Relaxed surfaces of SbO2ZnBr (P4mm)

Miller indices refer to the conventional cell with roughly a = 3.8 Å, c = 6.3 Å. A slab's termination, or an adsorbate's site, needn't be the most stable one. Unless it was free, the lattice is the bulk crystal's, which may come from another functional.

A (100) slab (8 Br, 16 O, 8 Sb and 8 Zn atoms), relaxed in r2SCAN+rVV10:
40
Lattice="3.7811 0 0 0 12.6841 0 0 0 29.4045" pbc="T T F"
Br 1.891 4.713 6.817
O 0 1.791 7.551
Zn 1.891 2.499 7.552
Sb 0 0.277 8.828
O 1.891 1.109 9.133
Sb 0 6.297 9.148
O 1.891 7.267 9.142
Br 1.891 4.167 10.789
Br 1.891 10.459 10.768
O 0 0.934 10.932
Zn 1.891 1.784 11.014
O 0 7.185 11.009
Zn 1.891 8.111 11
Sb 0 12.477 12.702
O 1.891 0.828 12.793
Sb 0 6.15 12.896
O 1.891 7.186 12.86
O 0 0.812 14.655
Zn 1.891 1.668 14.657
Br 1.891 4.028 14.723
O 0 7.154 14.749
Zn 1.891 8.01 14.748
Br 1.891 10.37 14.682
O 1.891 0.843 16.544
Sb 0 12.492 16.509
O 1.891 7.17 16.612
Sb 0 6.134 16.702
O 0 0.843 18.395
Zn 1.891 1.769 18.404
Zn 1.891 8.126 18.391
O 0 7.276 18.472
Br 1.891 4.117 18.637
Br 1.891 10.509 18.615
O 1.891 0.925 20.262
O 1.891 7.451 20.272
Sb 0 12.639 20.257
Sb 0 6.619 20.576
O 0 8.133 21.854
Zn 1.891 8.841 21.852
Br 1.891 11.055 22.587

A (100) slab (12 Br, 24 O, 12 Sb and 12 Zn atoms), relaxed in r2SCAN+rVV10 with the first 14 atoms held:
60
Lattice="3.7811 0 0 0 12.6841 0 0 0 36.9667" pbc="T T F"
O 1.891 1.026 16.593
Sb 0 6.34 16.593
O 1.891 7.368 16.593
Sb 0 12.682 16.593
O 0 1.026 18.483
Zn 1.891 1.877 18.483
Br 1.891 4.237 18.483
O 0 7.368 18.483
Zn 1.891 8.219 18.483
Br 1.891 10.579 18.483
O 1.891 1.026 20.374
Sb 0 6.34 20.374
O 1.891 7.368 20.374
Sb 0 12.682 20.374
Br 1.891 4.983 6.81
O 0 2.082 7.606
Zn 1.891 2.783 7.603
Sb 0 0.565 8.882
Sb 0 6.571 9.113
O 1.891 7.542 9.117
O 1.891 1.394 9.185
Br 1.891 4.447 10.763
Br 1.891 10.732 10.768
O 0 1.223 10.987
O 0 7.457 10.983
Zn 1.891 8.388 10.975
Zn 1.891 2.059 11.074
Sb 0 0.056 12.752
O 1.891 1.086 12.843
Sb 0 6.416 12.846
O 1.891 7.451 12.84
Br 1.891 4.249 14.649
O 0 1.027 14.718
Zn 1.891 1.878 14.732
O 0 7.411 14.727
Zn 1.891 8.274 14.74
Br 1.891 10.623 14.664
O 0 1.069 22.24
Zn 1.891 1.932 22.227
O 0 7.369 22.248
Zn 1.891 8.22 22.234
Br 1.891 4.281 22.302
Br 1.891 10.591 22.317
Sb 0 0.074 24.121
O 1.891 1.109 24.127
O 1.891 7.428 24.123
Sb 0 6.398 24.215
Zn 1.891 8.401 25.893
O 0 1.115 25.984
Zn 1.891 2.046 25.992
O 0 7.565 25.98
Br 1.891 4.389 26.199
Br 1.891 10.789 26.204
O 1.891 1.2 27.849
O 1.891 7.736 27.782
Sb 0 0.229 27.854
Sb 0 6.907 28.085
O 0 8.425 29.36
Zn 1.891 9.125 29.364
Br 1.891 11.325 30.157
